Relaxed crystal structures

MnO2 (C2/m), relaxed in r2SCAN+U:
{"group": "C2/m", "cell": {"a": 13.735, "b": 2.863, "c": 9.347, "beta": 91.43}, "sites": [["Mn", "2a", 0, 0, 0], ["Mn", "4i", 0.4879, 0, 0.2653], ["Mn", "4i", 0.8407, 0, 0.5119], ["O", "4i", 0.5645, 0, 0.0975], ["O", "4i", 0.9236, 0, 0.1673], ["O", "4i", 0.396, 0, 0.4117], ["O", "4i", 0.0571, 0, 0.3496], ["O", "4i", 0.7242, 0, 0.3963]]}

CaMn4O8 (Pmmn), relaxed in r2SCAN+U:
{"group": "Pmmn", "origin": 2, "cell": {"a": 5.694, "b": 11.103, "c": 5.188}, "sites": [["Ca", "2a", 0.25, 0.25, 0.2029], ["Mn", "4c", 0, 0, 0], ["Mn", "4e", 0.25, -0.0046, 0.5007], ["O", "8g", 0.0093, 0.0964, 0.3684], ["O", "4e", 0.25, 0.0863, 0.8346], ["O", "4e", 0.25, 0.9173, 0.179]]}

CaMn4O8 (C2/m), relaxed in r2SCAN+U:
{"group": "C2/m", "cell": {"a": 11.302, "b": 5.678, "c": 5.316, "beta": 95.77}, "sites": [["Ca", "2a", 0, 0, 0], ["Mn", "4f", 0.25, 0.25, 0.5], ["Mn", "4i", 0.2603, 0, 0.9967], ["O", "8j", 0.153, 0.2386, 0.8588], ["O", "4i", 0.1733, 0, 0.2988], ["O", "4i", 0.3308, 0, 0.6902]]}

CaMn6O12 (P-1), relaxed in r2SCAN+U:
{"group": "P-1", "cell": {"a": 6.28, "b": 5.685, "c": 7.957, "alpha": 100.25, "beta": 104.58, "gamma": 103.47}, "sites": [["Ca", "1f", 0.5, 0, 0.5], ["Mn", "1a", 0, 0, 0], ["Mn", "1c", 0, 0.5, 0], ["Mn", "2i", 1.0007, 0.8334, 0.3376], ["Mn", "2i", 0.0243, 0.3441, 0.347], ["O", "2i", 0.2002, 0.1192, 0.3108], ["O", "2i", 0.1997, 0.6376, 0.3083], ["O", "2i", 0.8556, 0.7361, 0.0922], ["O", "2i", 0.8694, 0.2409, 0.0991], ["O", "2i", 0.1639, 0.9373, 0.598], ["O", "2i", 0.1645, 0.4483, 0.6028]]}

CaMn4O8 (C2/m), relaxed in r2SCANh:
{"group": "C2/m", "cell": {"a": 11.292, "b": 5.623, "c": 5.273, "beta": 95.72}, "sites": [["Ca", "2a", 0, 0, 0], ["Mn", "4f", 0.25, 0.25, 0.5], ["Mn", "4i", 0.2606, 0, 0.997], ["O", "8j", 0.1536, 0.2394, 0.8582], ["O", "4i", 0.1729, 0, 0.2997], ["O", "4i", 0.331, 0, 0.6909]]}

CaMn4O8 (P-1), relaxed in r2SCAN+U:
{"group": "P-1", "cell": {"a": 5.979, "b": 4.975, "c": 6.395, "alpha": 65.21, "beta": 99.93, "gamma": 87.13}, "sites": [["Ca", "1f", 0.5, 0, 0.5], ["Mn", "2i", 0.8719, 0.25, -0.0013], ["Mn", "2i", 0.3715, 0.2567, 0.9854], ["O", "2i", 0.1986, 0.3256, 0.1826], ["O", "2i", 0.4415, 0.8436, 0.1914], ["O", "2i", 0.6522, 0.3152, 0.1718], ["O", "2i", 0.9009, 0.8192, 0.1636]]}

CaMn4O8 (C2/m), relaxed in r2SCAN+U:
{"group": "C2/m", "cell": {"a": 10.62, "b": 5.68, "c": 7.358, "beta": 130.16}, "sites": [["Ca", "2a", 0, 0, 0], ["Mn", "4h", 0, 0.2516, 0.5], ["Mn", "4i", 0.2616, 0, 0.5206], ["O", "8j", 0.2235, 0.2387, 0.306], ["O", "4i", 0.0238, 0, 0.3476], ["O", "4i", 0.4858, 0, 0.6629]]}
